Relaxed structures: InAs/In0.5Al0.5As0.75Sb0.25 on InAs0.625P0.375(001)

Each layer is strained to the substrate's lattice, and an alloy is one quasirandom cell.

Bulk In0.5Al0.5As0.75Sb0.25, strained in its (001) plane (8 Al, 12 As, 8 In and 4 Sb atoms), relaxed in r2SCAN+rVV10:
32
Lattice="8.5008 0 0 0 8.5008 0 0 0 11.9187" pbc="T T T"
In 4.196 8.465 0.746
In 0.086 0.053 0.824
Al 4.248 4.268 0.83
In 8.491 4.218 0.913
As 2.248 4.352 2.275
As 6.244 4.242 2.364
As 2.158 8.397 2.386
Sb 6.37 0.015 2.473
In 2.171 2.157 3.745
Al 2.159 6.337 3.738
Al 6.342 6.244 3.842
Al 6.33 2.263 3.866
As 0.039 6.248 5.076
As 8.437 2.242 5.181
As 4.208 6.356 5.188
As 4.313 2.143 5.286
Al 4.184 8.492 6.548
Al 0.088 4.275 6.572
Al 4.169 4.26 6.569
In 0.038 8.466 6.578
As 2.139 4.228 7.937
As 2.24 0.027 8.04
Sb 6.368 4.325 8.055
Sb 6.248 8.431 8.181
In 2.246 6.332 9.509
In 2.172 2.177 9.606
Al 6.22 6.329 9.733
In 6.354 2.172 9.813
Sb 8.457 6.362 11.083
As 0.072 2.158 11.212
As 4.279 6.236 11.216
As 4.197 2.245 11.318

A superlattice of the two layers (12 Al, 43 As, 36 In and 5 Sb atoms), relaxed in r2SCAN:
96
Lattice="8.5008 0 0 0 8.5008 0 0 0 36.3956" pbc="T T T"
In 0.012 4.274 0.748
In 4.279 8.467 0.725
In 8.48 8.478 0.661
In 4.249 4.287 0.781
As 2.112 8.497 2.226
As 2.121 4.259 2.304
As 6.39 4.275 2.3
As 6.397 8.479 2.275
In 2.124 2.107 3.811
In 6.384 2.122 3.811
In 2.12 6.398 3.824
In 6.388 6.382 3.856
As 0.004 2.121 5.369
As 4.253 2.121 5.36
As 0.012 6.382 5.393
As 4.245 6.384 5.377
In 0.004 0.007 6.93
In 4.251 0.006 6.924
In 0.006 4.246 6.924
In 4.249 4.248 6.918
As 2.128 0.003 8.474
As 6.377 0.002 8.469
As 2.127 4.25 8.478
As 6.378 4.251 8.472
In 2.124 2.122 10.025
In 6.38 2.121 10.02
In 2.123 6.381 10.025
In 6.381 6.382 10.021
As 0 2.109 11.576
As 4.252 2.117 11.562
As -0.001 6.392 11.583
As 4.254 6.385 11.566
In 4.245 0.003 13.126
In 4.259 4.248 13.092
In 8.494 4.246 13.101
In 0.004 0.004 13.164
As 2.131 4.246 14.621
As 6.372 4.236 14.648
As 2.145 0.003 14.714
As 6.354 0.012 14.696
In 6.348 2.144 16.245
In 2.15 2.17 16.222
In 2.147 6.33 16.21
In 6.352 6.355 16.196
As 0.009 2.149 17.746
As 8.492 6.351 17.704
As 4.237 2.241 17.84
As 4.258 6.25 17.794
In 0.054 8.481 19.218
In 4.2 8.477 19.22
Al 4.259 4.267 19.28
In 8.469 4.27 19.306
As 2.228 4.348 20.691
As 6.251 4.254 20.809
As 2.123 8.393 20.808
Sb 6.38 0.003 20.927
In 2.14 2.155 22.171
Al 2.151 6.333 22.166
Al 6.34 2.265 22.302
Al 6.337 6.241 22.3
As 0.04 6.245 23.526
As 8.429 2.242 23.639
As 4.196 6.354 23.63
As 4.302 2.142 23.703
Al 0.086 4.275 25.024
Al 4.164 4.253 25.006
In 0.033 8.462 25.034
Al 4.179 8.495 24.987
As 2.14 4.225 26.385
As 2.242 0.027 26.488
Sb 6.361 4.324 26.503
Sb 6.237 8.43 26.634
In 2.248 6.33 27.958
In 2.174 2.178 28.059
Al 6.214 6.325 28.189
In 6.353 2.175 28.271
Sb 8.458 6.362 29.535
As 0.077 2.157 29.667
As 4.274 6.23 29.678
As 4.193 2.254 29.783
In 4.192 8.465 31.118
In 0.096 0.052 31.202
Al 4.246 4.27 31.232
In 0.005 4.219 31.288
As 6.265 4.241 32.747
As 2.242 4.352 32.693
Sb 6.368 0.019 32.833
As 2.165 8.395 32.778
In 2.173 2.146 34.16
Al 6.342 2.256 34.244
Al 2.152 6.347 34.156
Al 6.363 6.255 34.208
As 0.018 6.331 35.487
As 4.246 6.35 35.533
As 8.425 2.168 35.573
As 4.342 2.154 35.661
